Computed properties of AgIBr6 (Fm-3m)

AgIBr6 was built from AgIF6 (Fm-3m; itself a constructed crystal) by replacing F by Br.

Method
The geometry is from r2SCAN (our DFT code, 500 eV cutoff) under symmetry constraints. Single-point runs followed with WC (Quantum ESPRESSO). Values from PBEsol (our DFT code) and the machine-learned potential SevenNet-0 follow a separate relaxation.

Computing times, on virtual CPUs of a shared AMD EPYC server
Method | k-points | One run
r2SCAN (our DFT code) | 6×6×6 | 49 s on 1 CPU
r2SCAN (VASP) | 6×6×6 | not given
PBEsol (our DFT code) | 6×6×6 | 46 s on 1 CPU
WC (Quantum ESPRESSO) | 6×6×6 | not given
rMGGAC (VASP) | 6×6×6 | not given
SCAN (GPAW) | 6×6×6 | not given
HSE06 (our DFT code) | 4×4×4 | 54 s on 2 CPUs
SevenNet-0 | n/a | under 1 s on 1 CPU
One run is the wall time to compute the 8-atom cell from scratch, at fixed geometry with those k-points, plus any analysis of its bands, orbitals and charges, which differs between methods.

A machine-learned potential finds that this structure, once disturbed, distorts and gains at least 57 meV per atom. The formation energy's elemental references include the Br2 molecule and the I2 molecule. The density of states is a broadened average over interpolated bands, and can be 20% or more from the value at the Fermi level itself.

Structure
Cubic, Fm-3m (No. 225), with a = 10.858 Å
Br 24e (0, 0, 0.2497)
Ag 4a (0, 0, 0)
I 4b (0, 0, 1/2)

Properties
Property | Method and value
Formation energy (eV/atom) | r2SCAN gives −0.153, PBEsol gives −0.183, SevenNet-0 gives −0.137
Volume per atom (Å³) | r2SCAN gives 40.00, PBEsol gives 38.56, SevenNet-0 gives 41.68
Bulk modulus (GPa) | PBEsol gives 30
Density of states at E_F (states/eV per atom) | r2SCAN gives 0.16, PBEsol gives 0.32, WC gives 0.41
Shear modulus (GPa) | PBEsol gives 9
Highest phonon at Γ (cm⁻¹) | PBEsol gives 177, SevenNet-0 gives 131

It has no band gap in r2SCAN, and the states at the Fermi level are mainly Br p. Local-orbital LDA in the program CP2K disagrees on the density of states at E_F, giving 0.65 states/eV per atom.

Stability
At 0 K, PBEsol finds it unstable, with imaginary vibration at the zone centre (down to 33i cm⁻¹).